Relaxed structures: Immm Ti3B4(001) on P63/mmc Dy(0001)

6 cells of Ti3B4(001) on 5 of Dy(0001), with [010] along [1-100]; the film is strained by −0.5% and −3.7% in the plane and +1.2% along its normal. The learned potential PET-MAD placed the film on the substrate, for up to three pairs of terminations. DFT then relaxed up to 6 Å on each side of the interface, with the rest of the substrate held and the rest of the film rigid, and the same atoms of each slab alone.

The strained slab of Immm Ti3B4(001) alone (48 B and 36 Ti atoms), relaxed in r2SCAN+rVV10:
84
Lattice="0 6.2698 0 -9.0497 -3.1349 0 0 0 25.6" pbc="T T F"
Ti -7.835 -0.543 6.815
Ti -4.818 -0.543 6.815
Ti -1.802 -0.543 6.815
Ti -7.835 2.592 6.815
Ti -4.818 2.592 6.815
Ti -1.802 2.592 6.815
B -6.327 -2.112 7.55
B -6.327 1.023 7.55
B -3.31 1.023 7.55
B -0.294 1.023 7.55
B -3.31 4.158 7.55
B -0.294 4.158 7.55
B -7.835 -2.112 8.461
B -7.835 1.023 8.461
B -4.818 1.023 8.461
B -1.802 1.023 8.461
B -4.818 4.158 8.461
B -1.802 4.158 8.461
Ti -6.326 -0.544 9.345
Ti -3.309 -0.544 9.345
Ti -6.326 2.59 9.345
Ti -3.309 2.59 9.345
Ti -0.293 2.59 9.345
Ti -0.293 5.725 9.345
B -7.834 -2.112 10.242
B -7.834 1.023 10.242
B -4.817 1.023 10.242
B -1.801 1.023 10.242
B -4.817 4.158 10.242
B -1.801 4.158 10.242
B -6.326 -2.111 11.156
B -6.326 1.023 11.156
B -3.309 1.024 11.156
B -0.293 1.024 11.156
B -3.309 4.158 11.156
B -0.293 4.158 11.156
Ti -7.832 -0.544 11.914
Ti -4.816 -0.544 11.914
Ti -1.799 -0.544 11.914
Ti -7.832 2.591 11.914
Ti -4.816 2.591 11.914
Ti -1.799 2.591 11.914
Ti -6.324 -2.112 13.685
Ti -6.324 1.023 13.685
Ti -3.307 1.023 13.685
Ti -0.291 1.023 13.685
Ti -3.307 4.158 13.685
Ti -0.291 4.158 13.685
B -7.834 -0.544 14.444
B -4.817 -0.544 14.444
B -1.801 -0.544 14.444
B -7.834 2.591 14.444
B -4.817 2.591 14.444
B -1.801 2.591 14.444
B -6.326 -0.544 15.358
B -3.309 -0.544 15.358
B -6.326 2.591 15.358
B -3.309 2.591 15.358
B -0.292 2.591 15.358
B -0.292 5.726 15.358
Ti -7.834 -2.112 16.254
Ti -7.834 1.023 16.254
Ti -4.818 1.023 16.254
Ti -1.801 1.023 16.254
Ti -4.818 4.158 16.254
Ti -1.801 4.158 16.254
B -6.327 -0.544 17.139
B -3.31 -0.544 17.139
B -6.327 2.591 17.139
B -3.31 2.591 17.139
B -0.294 2.591 17.139
B -0.294 5.725 17.139
B -7.835 -0.544 18.049
B -4.818 -0.544 18.049
B -1.802 -0.544 18.049
B -7.835 2.59 18.049
B -4.818 2.59 18.049
B -1.802 2.59 18.049
Ti -6.327 -2.11 18.785
Ti -6.327 1.025 18.785
Ti -3.31 1.025 18.785
Ti -0.293 1.025 18.785
Ti -3.31 4.16 18.785
Ti -0.293 4.16 18.785
